Relaxed structures from a DFT study of Se on Ga's site in free-standing monolayer GaSe

They can include metastable forms and reference structures, such as a clean host or a free molecule. Learned potentials proposed many of the starting structures, and made any amorphous part.

A slab (Ga71Se73, charge -2, net moment 1 μB), relaxed in rev-vdW-DF2:
144
Lattice="22.7553 0 0 -11.3777 19.7067 0 0 0 21" pbc="T T F"
Se 0.019 2.339 7.691
Se 9.381 18.539 7.752
Se -9.42 18.589 7.843
Se 7.585 2.189 7.937
Se 11.386 2.187 7.943
Se 15.188 2.182 7.941
Se 5.694 5.471 7.934
Se 9.489 5.477 7.94
Se 13.282 5.474 7.943
Se 17.078 5.458 7.944
Se -3.798 8.764 7.943
Se -0.002 8.766 7.935
Se 3.796 8.767 7.933
Se 7.593 8.77 7.95
Se 1.896 12.048 7.949
Se 5.691 12.054 7.946
Se -1.907 18.607 7.938
Se 1.894 18.605 7.939
Se 19.002 2.135 8.047
Se 3.789 2.161 8.014
Se -1.899 5.476 7.951
Se 1.907 5.483 7.954
Se 11.382 8.769 7.953
Se 15.17 8.765 7.956
Se -5.702 12.061 7.956
Se -1.907 12.05 7.951
Se 9.494 12.067 7.967
Se 13.262 12.07 7.974
Se -3.814 15.337 7.965
Se -0.008 15.329 7.955
Se 3.797 15.328 7.961
Se -5.722 18.626 8.028
Se 5.7 18.608 8.011
Se -7.629 15.363 8.051
Se 7.613 15.35 8.059
Se 11.369 15.389 8.112
Ga 22.71 0.074 8.7
Ga 7.584 0.004 9.14
Ga -1.809 3.246 9.141
Ga 1.848 3.262 9.124
Ga 5.69 3.281 9.135
Ga 9.48 3.279 9.113
Ga 13.296 3.274 9.116
Ga 17.09 3.264 9.143
Ga -3.784 6.564 9.125
Ga -0.004 6.569 9.12
Ga 3.799 6.574 9.117
Ga 7.584 6.57 9.114
Ga 11.386 6.573 9.118
Ga 15.188 6.561 9.119
Ga -5.686 9.867 9.125
Ga -1.899 9.853 9.118
Ga 1.895 9.852 9.115
Ga 5.686 9.866 9.118
Ga 9.487 9.877 9.131
Ga 13.275 9.876 9.134
Ga -3.805 13.149 9.136
Ga -0.005 13.139 9.124
Ga 3.796 13.143 9.133
Ga -1.91 16.425 9.13
Ga 1.899 16.422 9.13
Ga -0.003 19.693 9.114
Ga 3.794 19.7 9.14
Ga 7.586 13.139 9.161
Ga -7.596 13.153 9.168
Ga 11.374 13.166 9.192
Ga -5.701 16.431 9.19
Ga 5.681 16.427 9.189
Ga 7.682 19.627 9.237
Ga -7.665 19.68 9.248
Ga -9.501 16.538 9.286
Ga 9.481 16.552 9.279
Se 22.281 0.11 10.985
Ga -1.763 3.206 11.606
Ga 1.82 3.235 11.599
Ga 5.681 3.27 11.587
Ga 9.48 3.278 11.572
Ga 13.299 3.273 11.574
Ga 17.104 3.251 11.594
Ga -3.775 6.556 11.58
Ga -0.005 6.561 11.578
Ga 3.791 6.567 11.57
Ga 7.582 6.566 11.572
Ga 11.386 6.57 11.574
Ga 15.191 6.556 11.578
Ga -1.896 9.846 11.578
Ga 1.893 9.846 11.574
Ga -5.678 9.856 11.583
Ga 5.676 9.851 11.576
Ga 9.486 9.872 11.59
Ga 13.277 9.871 11.593
Ga -7.578 13.148 11.619
Ga -3.798 13.141 11.596
Ga -0.005 13.133 11.581
Ga 3.789 13.136 11.593
Ga 7.563 13.123 11.611
Ga 11.375 13.178 11.643
Ga -5.699 16.429 11.646
Ga -1.905 16.421 11.591
Ga 1.895 16.418 11.59
Ga 5.679 16.431 11.645
Ga -3.786 19.698 11.59
Ga -0.003 19.691 11.571
Ga 3.788 19.683 11.592
Ga -7.736 19.617 11.733
Ga 7.783 19.586 11.716
Ga -9.485 16.628 11.769
Ga 9.457 16.602 11.777
Se 3.786 2.207 12.738
Se 11.385 2.187 12.737
Se 19.016 2.175 12.722
Se -1.896 5.48 12.741
Se 1.908 5.482 12.725
Se 9.488 5.474 12.744
Se 13.28 5.47 12.746
Se 7.584 8.756 12.745
Se 7.598 2.194 12.761
Se 15.176 2.184 12.763
Se 5.694 5.478 12.751
Se 17.078 5.463 12.758
Se -3.79 8.754 12.755
Se 0.001 8.761 12.752
Se 3.789 8.754 12.752
Se 11.381 8.753 12.757
Se 15.177 8.752 12.75
Se -5.676 12.025 12.777
Se -1.896 12.035 12.757
Se 1.886 12.032 12.754
Se 5.662 12.011 12.776
Se 9.474 12.034 12.792
Se 13.278 12.037 12.794
Se -7.575 15.298 12.791
Se -3.776 15.317 12.786
Se -0.007 15.319 12.757
Se 3.761 15.308 12.785
Se 7.547 15.266 12.779
Se 11.373 15.352 12.802
Se -5.647 18.633 12.77
Se -1.882 18.61 12.765
Se 1.869 18.607 12.764
Se 5.632 18.621 12.774
Se 0.044 2.289 12.936
Se -9.3 18.543 13.171
Se 9.159 18.42 13.309
